Relaxed crystal structures

Na4CaSc(PO4)3 (R3c), relaxed in r2SCAN:
{"group": "R3c", "cell": {"a": 9.253, "c": 21.515}, "sites": [["Na", "6a", 0, 0, 0], ["Na", "18b", 0.002, 0.3637, 0.2507], ["Ca", "6a", 0, 0, 0.1483], ["Sc", "6a", 0, 0, 0.3475], ["P", "18b", 0.0328, 0.3553, 0.4114], ["O", "18b", -0.0107, 0.2176, 0.6841], ["O", "18b", 0.0176, 0.1802, 0.4157], ["O", "18b", 0.1435, 0.4751, 0.746], ["O", "18b", 0.1451, 0.4601, 0.4669]]}

Ca2MgSc2HfO8 (P21/c), relaxed in r2SCAN:
{"group": "P2_1/c", "cell": {"a": 6.251, "b": 11.084, "c": 9.423, "beta": 89.92}, "sites": [["Ca", "4e", 0.1199, 0.6461, 0.7583], ["Ca", "4e", 0.6295, 0.6573, 0.7541], ["Mg", "4e", 0.1247, 0.108, 0.4209], ["Hf", "4e", 0.6316, 0.1071, 0.4194], ["Sc", "4e", 0.1205, 0.6129, 0.4276], ["Sc", "4e", 0.6284, 0.6121, 0.4312], ["O", "4e", 0.1263, 0.17, 0.2082], ["O", "4e", 0.6246, 0.1719, 0.2106], ["O", "4e", 0.1332, 0.4776, 0.1244], ["O", "4e", 0.6166, 0.4741, 0.1226], ["O", "4e", 0.127, 0.7854, 0.5169], ["O", "4e", 0.6203, 0.7842, 0.5237], ["O", "4e", 0.124, 0.4237, 0.4203], ["O", "4e", 0.6269, 0.4245, 0.4199]]}

Ca2MgSc2HfO8 (P21/c), relaxed in HSEsol:
{"group": "P2_1/c", "cell": {"a": 6.204, "b": 10.999, "c": 9.342, "beta": 89.92}, "sites": [["Ca", "4e", 0.1198, 0.6459, 0.7584], ["Ca", "4e", 0.63, 0.6575, 0.7541], ["Mg", "4e", 0.1244, 0.1083, 0.4209], ["Hf", "4e", 0.6313, 0.1072, 0.4194], ["Sc", "4e", 0.1205, 0.6128, 0.4276], ["Sc", "4e", 0.6283, 0.612, 0.4312], ["O", "4e", 0.1264, 0.1701, 0.208], ["O", "4e", 0.6244, 0.1721, 0.2102], ["O", "4e", 0.1332, 0.4778, 0.1249], ["O", "4e", 0.6161, 0.4742, 0.123], ["O", "4e", 0.127, 0.7853, 0.5163], ["O", "4e", 0.6205, 0.7839, 0.5234], ["O", "4e", 0.1239, 0.4237, 0.4206], ["O", "4e", 0.6269, 0.4243, 0.4204]]}

Ca2MgScAlSiO8 (P21/m), relaxed in r2SCAN:
{"group": "P2_1/m", "cell": {"a": 4.932, "b": 6.411, "c": 11.118, "beta": 90.64}, "sites": [["Mg", "2a", 0, 0, 0], ["Sc", "2d", 0.5, 0, 0.5], ["Ca", "2e", 0.9749, 0.25, 0.2719], ["Ca", "2e", 0.5135, 0.25, 0.7803], ["Si", "2e", 0.4077, 0.25, 0.0806], ["Al", "2e", 0.0771, 0.25, 0.5844], ["O", "2e", 0.7372, 0.25, 0.0755], ["O", "2e", 0.7268, 0.25, 0.5801], ["O", "2e", 0.2515, 0.25, 0.4428], ["O", "2e", 0.2456, 0.25, 0.9486], ["O", "4f", 0.2716, 0.0452, 0.1456], ["O", "4f", 0.2401, 0.0321, 0.6484]]}

Ca2MgScAlSiS8 (P21/m), relaxed in r2SCAN:
{"group": "P2_1/m", "cell": {"a": 6.086, "b": 7.769, "c": 13.557, "beta": 90.4}, "sites": [["Mg", "2a", 0, 0, 0], ["Sc", "2d", 0.5, 0, 0.5], ["Ca", "2e", 0.9799, 0.25, 0.2633], ["Ca", "2e", 0.505, 0.25, 0.7687], ["Si", "2e", 0.3954, 0.25, 0.0814], ["Al", "2e", 0.0968, 0.25, 0.5796], ["S", "2e", 0.7419, 0.25, 0.0809], ["S", "2e", 0.7311, 0.25, 0.5825], ["S", "2e", 0.2635, 0.25, 0.4301], ["S", "2e", 0.2379, 0.25, 0.9386], ["S", "4f", 0.2538, 0.0301, 0.1522], ["S", "4f", 0.2515, 0.0201, 0.6525]]}

Ca3ScAlSiS8 (P21/m), relaxed in r2SCAN:
{"group": "P2_1/m", "cell": {"a": 6.186, "b": 7.915, "c": 13.675, "beta": 89.25}, "sites": [["Ca", "2a", 0, 0, 0], ["Sc", "2d", 0.5, 0, 0.5], ["Ca", "2e", 0.9836, 0.25, 0.2733], ["Ca", "2e", 0.5059, 0.25, 0.7641], ["Si", "2e", 0.4051, 0.25, 0.0937], ["Al", "2e", 0.0963, 0.25, 0.5785], ["S", "2e", 0.7454, 0.25, 0.0966], ["S", "2e", 0.7332, 0.25, 0.5782], ["S", "2e", 0.273, 0.25, 0.4315], ["S", "2e", 0.288, 0.25, 0.9467], ["S", "4f", 0.2634, 0.0355, 0.1653], ["S", "4f", 0.2479, 0.0252, 0.6512]]}

Ca3ScAlSiS8 (Pc), relaxed in r2SCAN:
{"group": "Pc", "cell": {"a": 8.033, "b": 6.152, "c": 13.596, "beta": 88.62}, "sites": [["Ca", "2a", 0, 0.7428, 0], ["Sc", "2a", 0.509, 0.7437, -0.001], ["Ca", "2a", 0.2496, 0.7275, 0.2714], ["Ca", "2a", 0.7534, 0.757, 0.7351], ["Si", "2a", 0.2645, 0.1489, 0.088], ["Al", "2a", 0.7386, 0.3432, 0.9157], ["S", "2a", 0.2667, 0.4942, 0.0864], ["S", "2a", 0.2716, 0.0072, 0.9435], ["S", "2a", 0.0508, 0.0241, 0.1635], ["S", "2a", 0.4737, -0.002, 0.1558], ["S", "2a", 0.737, 0.9822, 0.917], ["S", "2a", 0.7306, 0.5001, 0.0676], ["S", "2a", 0.9631, 0.4773, 0.8365], ["S", "2a", 0.5173, 0.5077, 0.8455]]}

Ca3ScAlSiS8 (P21/c), relaxed in r2SCAN:
{"group": "P2_1/a", "cell": {"a": 16.806, "b": 6.57, "c": 11.565, "beta": 96.18}, "sites": [["Ca", "4e", 0.2587, 0.1638, 0.1839], ["Ca", "4e", 0.0773, 0.1834, 0.8909], ["Ca", "4e", 0.1432, 0.7072, 0.4425], ["Sc", "4e", 0.0112, 0.2755, 0.2587], ["Al", "4e", 0.1159, 0.2144, 0.598], ["Si", "4e", 0.1426, 0.7104, 0.0874], ["S", "4e", 0.0876, 0.1056, 0.4176], ["S", "4e", 0.0144, 0.3844, 0.6638], ["S", "4e", 0.1206, 0.9265, 0.7103], ["S", "4e", 0.2203, 0.4232, 0.6069], ["S", "4e", 0.0792, 0.6031, 0.9292], ["S", "4e", 0.2586, 0.7965, 0.0566], ["S", "4e", 0.146, 0.4848, 0.219], ["S", "4e", 0.0827, 0.9928, 0.1204]]}
